Relaxed structures from a DFT study of SiBr2I adsorbed on Si-terminated NbSi2(10-12)

They can include metastable forms and reference structures, such as a clean host or a free molecule. Learned potentials proposed many of the starting structures, and made any amorphous part.

A slab (Br2INb27Si61), relaxed in rev-vdW-DF2 with the first 45 atoms held:
91
Lattice="14.3393 0 0 -4.658 10.7008 0 0 0 25" pbc="T T F"
Si 10.837 1.617 6
Si 6.56 2.243 6.037
Si -0.275 5.184 6
Si 9.787 5.81 6.037
Si 2.952 8.751 6
Si -1.325 9.377 6.037
Si 13.782 0.504 6.487
Si 2.67 4.071 6.487
Si 5.897 7.638 6.487
Nb 8.364 0.541 6.881
Si 4.105 1.081 6.863
Nb 11.592 4.108 6.881
Si 7.332 4.648 6.863
Nb 0.479 7.674 6.881
Si 10.559 8.215 6.863
Nb 0.284 2.986 7.313
Nb 3.511 6.553 7.313
Nb 6.738 10.12 7.313
Nb 1.702 0.082 7.744
Nb 4.929 3.648 7.744
Nb 8.156 7.215 7.744
Si 9.119 3.031 7.763
Si -1.993 6.598 7.763
Si 1.234 10.165 7.763
Si 12.238 1.901 8.138
Si 1.126 5.468 8.138
Si 4.353 9.035 8.138
Si 6.803 2.023 8.588
Si 2.526 2.649 8.626
Si 10.03 5.59 8.588
Si 5.753 6.216 8.626
Si -1.082 9.157 8.588
Si 8.981 9.783 8.626
Si 9.748 0.911 9.076
Si -1.364 4.478 9.076
Si 1.863 8.045 9.076
Nb 4.331 0.947 9.47
Si 0.071 1.487 9.451
Nb 7.558 4.514 9.47
Si 3.298 5.054 9.451
Nb 10.785 8.081 9.47
Si 6.525 8.621 9.451
Nb 10.589 3.393 9.901
Nb -0.523 6.96 9.901
Nb 2.704 10.526 9.901
Nb 11.995 0.498 10.303
Si 5.085 3.422 10.323
Nb 0.896 4.057 10.315
Si 8.307 6.986 10.326
Nb 4.123 7.623 10.309
Si -2.776 10.57 10.345
Si 8.214 2.304 10.709
Si 11.446 5.873 10.714
Si 0.328 9.458 10.73
Si 12.826 3.066 11.183
Si 1.732 6.628 11.159
Si 9.147 9.543 11.184
Si 4.951 10.2 11.177
Si 2.724 2.412 11.258
Si 5.958 5.997 11.26
Si 5.699 1.322 11.706
Si 8.933 4.891 11.713
Si -2.173 8.482 11.717
Nb 0.285 1.373 12.026
Nb 3.542 4.941 12.039
Nb 6.759 8.514 12.037
Si 10.457 1.894 12.209
Si -0.646 5.43 12.2
Si 2.595 9.013 12.193
Nb 6.585 3.768 12.413
Nb 9.809 7.345 12.424
Nb 3.341 0.212 12.516
Si 12.267 0.205 12.938
Nb 7.963 0.882 12.861
Nb 11.189 4.434 12.863
Si 4.389 7.362 12.946
Nb 0.105 7.989 12.871
Si 1.144 3.736 12.964
Si 4.219 2.666 13.198
Si 7.436 6.2 13.217
Si -3.799 9.791 13.172
Si 1.684 6.093 13.527
Si -2.208 6.804 13.533
Si 12.774 2.564 13.582
Si 8.914 3.292 13.605
Si 4.938 9.746 13.576
Si 1.096 10.402 13.581
Si -0.205 8.291 15.403
I -1.939 10.39 15.507
Br -1.228 6.754 16.755
Br 1.434 9.074 16.787

A slab (Br2INb27Si61), relaxed in rev-vdW-DF2 with the first 45 atoms held:
91
Lattice="14.3393 0 0 -4.658 10.7008 0 0 0 25" pbc="T T F"
Si 10.837 1.617 6
Si 6.56 2.243 6.037
Si -0.275 5.184 6
Si 9.787 5.81 6.037
Si 2.952 8.751 6
Si -1.325 9.377 6.037
Si 13.782 0.504 6.487
Si 2.67 4.071 6.487
Si 5.897 7.638 6.487
Nb 8.364 0.541 6.881
Si 4.105 1.081 6.863
Nb 11.592 4.108 6.881
Si 7.332 4.648 6.863
Nb 0.479 7.674 6.881
Si 10.559 8.215 6.863
Nb 0.284 2.986 7.313
Nb 3.511 6.553 7.313
Nb 6.738 10.12 7.313
Nb 1.702 0.082 7.744
Nb 4.929 3.648 7.744
Nb 8.156 7.215 7.744
Si 9.119 3.031 7.763
Si -1.993 6.598 7.763
Si 1.234 10.165 7.763
Si 12.238 1.901 8.138
Si 1.126 5.468 8.138
Si 4.353 9.035 8.138
Si 6.803 2.023 8.588
Si 2.526 2.649 8.626
Si 10.03 5.59 8.588
Si 5.753 6.216 8.626
Si -1.082 9.157 8.588
Si 8.981 9.783 8.626
Si 9.748 0.911 9.076
Si -1.364 4.478 9.076
Si 1.863 8.045 9.076
Nb 4.331 0.947 9.47
Si 0.071 1.487 9.451
Nb 7.558 4.514 9.47
Si 3.298 5.054 9.451
Nb 10.785 8.081 9.47
Si 6.525 8.621 9.451
Nb 10.589 3.393 9.901
Nb -0.523 6.96 9.901
Nb 2.704 10.526 9.901
Nb 12.01 0.489 10.314
Si 5.079 3.418 10.326
Nb 0.896 4.056 10.308
Si 8.337 7.003 10.347
Nb 4.111 7.632 10.302
Si -2.8 10.557 10.323
Si 8.219 2.305 10.714
Si 11.439 5.893 10.732
Si 0.33 9.438 10.707
Si 12.846 3.057 11.157
Si 5.922 5.975 11.179
Si 1.725 6.633 11.176
Si 4.943 10.2 11.184
Si 2.731 2.429 11.259
Si 9.183 9.545 11.265
Si 5.705 1.324 11.714
Si 8.933 4.919 11.719
Si -2.189 8.46 11.703
Nb 0.316 1.373 12.04
Nb 3.532 4.947 12.037
Nb 6.74 8.507 12.029
Si 10.469 1.865 12.202
Si -0.631 5.445 12.196
Si 2.574 9.03 12.21
Nb 3.358 0.201 12.414
Nb 6.582 3.777 12.421
Nb 9.799 7.342 12.526
Nb 7.963 0.869 12.865
Si 1.162 3.798 12.947
Nb 11.212 4.426 12.87
Si 4.385 7.341 12.936
Nb 0.082 8.02 12.855
Si 12.26 0.178 12.961
Si 4.204 2.633 13.217
Si 7.279 6.222 13.17
Si -3.665 9.794 13.213
Si 12.808 2.543 13.533
Si 8.901 3.239 13.533
Si 1.718 6.185 13.576
Si -2.122 6.838 13.579
Si 4.89 9.7 13.583
Si 1.03 10.427 13.607
Si 10.757 4.904 15.359
Br 9.21 6.789 15.371
Br 9.726 3.463 16.807
I -1.76 5.877 16.836

A slab (Br2INb27Si61), relaxed in rev-vdW-DF2 with the first 45 atoms held:
91
Lattice="14.3393 0 0 -4.658 10.7008 0 0 0 25" pbc="T T F"
Si 10.837 1.617 6
Si 6.56 2.243 6.037
Si -0.275 5.184 6
Si 9.787 5.81 6.037
Si 2.952 8.751 6
Si -1.325 9.377 6.037
Si 13.782 0.504 6.487
Si 2.67 4.071 6.487
Si 5.897 7.638 6.487
Nb 8.364 0.541 6.881
Si 4.105 1.081 6.863
Nb 11.592 4.108 6.881
Si 7.332 4.648 6.863
Nb 0.479 7.674 6.881
Si 10.559 8.215 6.863
Nb 0.284 2.986 7.313
Nb 3.511 6.553 7.313
Nb 6.738 10.12 7.313
Nb 1.702 0.082 7.744
Nb 4.929 3.648 7.744
Nb 8.156 7.215 7.744
Si 9.119 3.031 7.763
Si -1.993 6.598 7.763
Si 1.234 10.165 7.763
Si 12.238 1.901 8.138
Si 1.126 5.468 8.138
Si 4.353 9.035 8.138
Si 6.803 2.023 8.588
Si 2.526 2.649 8.626
Si 10.03 5.59 8.588
Si 5.753 6.216 8.626
Si -1.082 9.157 8.588
Si 8.981 9.783 8.626
Si 9.748 0.911 9.076
Si -1.364 4.478 9.076
Si 1.863 8.045 9.076
Nb 4.331 0.947 9.47
Si 0.071 1.487 9.451
Nb 7.558 4.514 9.47
Si 3.298 5.054 9.451
Nb 10.785 8.081 9.47
Si 6.525 8.621 9.451
Nb 10.589 3.393 9.901
Nb -0.523 6.96 9.901
Nb 2.704 10.526 9.901
Nb 11.997 0.497 10.303
Si 5.085 3.422 10.323
Nb 0.897 4.055 10.315
Si 8.307 6.985 10.327
Nb 4.123 7.623 10.308
Si -2.776 10.568 10.345
Si 8.214 2.304 10.708
Si 11.447 5.874 10.716
Si 0.327 9.459 10.727
Si 12.828 3.066 11.187
Si 1.733 6.623 11.155
Si 9.151 9.541 11.182
Si 4.952 10.2 11.176
Si 2.727 2.411 11.263
Si 5.958 5.996 11.26
Si 5.696 1.325 11.708
Si 8.934 4.89 11.711
Si -2.178 8.486 11.717
Nb 0.287 1.374 12.028
Nb 3.542 4.94 12.039
Nb 6.76 8.513 12.037
Si 10.458 1.893 12.209
Si -0.647 5.435 12.208
Si 2.597 9.013 12.192
Nb 6.584 3.768 12.412
Nb 9.812 7.343 12.423
Nb 3.341 0.207 12.517
Si 12.273 0.202 12.937
Nb 7.965 0.882 12.86
Nb 11.187 4.432 12.86
Si 4.389 7.362 12.945
Nb 0.104 7.999 12.864
Si 1.142 3.748 12.964
Si 4.214 2.662 13.209
Si 7.438 6.198 13.215
Si -3.829 9.788 13.17
Si 1.694 6.111 13.531
Si 12.768 2.557 13.585
Si 8.913 3.294 13.604
Si -2.21 6.803 13.554
Si 4.942 9.749 13.575
Si 1.104 10.404 13.576
Si -0.355 8.457 15.347
Br -1.862 10.359 15.397
I -1.665 6.751 16.736
Br 1.218 9.136 16.854

A slab (Br2INb27Si61), relaxed in rev-vdW-DF2 with the first 45 atoms held:
91
Lattice="14.3393 0 0 -4.658 10.7008 0 0 0 25" pbc="T T F"
Si 10.837 1.617 6
Si 6.56 2.243 6.037
Si -0.275 5.184 6
Si 9.787 5.81 6.037
Si 2.952 8.751 6
Si -1.325 9.377 6.037
Si 13.782 0.504 6.487
Si 2.67 4.071 6.487
Si 5.897 7.638 6.487
Nb 8.364 0.541 6.881
Si 4.105 1.081 6.863
Nb 11.592 4.108 6.881
Si 7.332 4.648 6.863
Nb 0.479 7.674 6.881
Si 10.559 8.215 6.863
Nb 0.284 2.986 7.313
Nb 3.511 6.553 7.313
Nb 6.738 10.12 7.313
Nb 1.702 0.082 7.744
Nb 4.929 3.648 7.744
Nb 8.156 7.215 7.744
Si 9.119 3.031 7.763
Si -1.993 6.598 7.763
Si 1.234 10.165 7.763
Si 12.238 1.901 8.138
Si 1.126 5.468 8.138
Si 4.353 9.035 8.138
Si 6.803 2.023 8.588
Si 2.526 2.649 8.626
Si 10.03 5.59 8.588
Si 5.753 6.216 8.626
Si -1.082 9.157 8.588
Si 8.981 9.783 8.626
Si 9.748 0.911 9.076
Si -1.364 4.478 9.076
Si 1.863 8.045 9.076
Nb 4.331 0.947 9.47
Si 0.071 1.487 9.451
Nb 7.558 4.514 9.47
Si 3.298 5.054 9.451
Nb 10.785 8.081 9.47
Si 6.525 8.621 9.451
Nb 10.589 3.393 9.901
Nb -0.523 6.96 9.901
Nb 2.704 10.526 9.901
Nb 11.994 0.497 10.298
Si 5.087 3.442 10.319
Si 8.3 6.981 10.322
Nb 4.129 7.615 10.303
Si -2.791 10.554 10.345
Nb 0.911 4.1 10.433
Si 8.228 2.308 10.702
Si 11.41 5.874 10.701
Si 0.319 9.417 10.737
Si 2.809 2.391 11.129
Si 12.851 3.087 11.214
Si 1.76 6.711 11.185
Si 9.148 9.531 11.161
Si 4.953 10.184 11.159
Si 5.974 6.001 11.258
Si 5.709 1.356 11.676
Si 8.917 4.892 11.719
Si -2.182 8.474 11.766
Nb 0.272 1.344 12.033
Nb 3.573 4.941 11.998
Nb 6.758 8.51 12.033
Si -0.817 5.461 12.102
Si 10.467 1.897 12.206
Si 2.612 8.995 12.222
Nb 6.575 3.769 12.425
Nb 9.794 7.333 12.412
Nb 3.295 0.227 12.515
Nb 7.983 0.894 12.826
Si 12.259 0.201 12.931
Nb 11.164 4.441 12.871
Nb 0.093 7.979 12.911
Si 4.402 7.339 12.961
Si 1.702 3.216 13.171
Si 1.314 5.547 13.244
Si 7.422 6.196 13.236
Si -3.898 9.761 13.18
Si 4.204 2.691 13.253
Si 1.067 10.434 13.482
Si 12.71 2.528 13.592
Si 8.903 3.276 13.602
Si -2.247 6.814 13.595
Si 4.985 9.778 13.556
I -2.049 10.511 15.521
Br 0.78 7.907 15.672
Si 0.533 10.25 15.758
Br 5.991 0.313 17.717
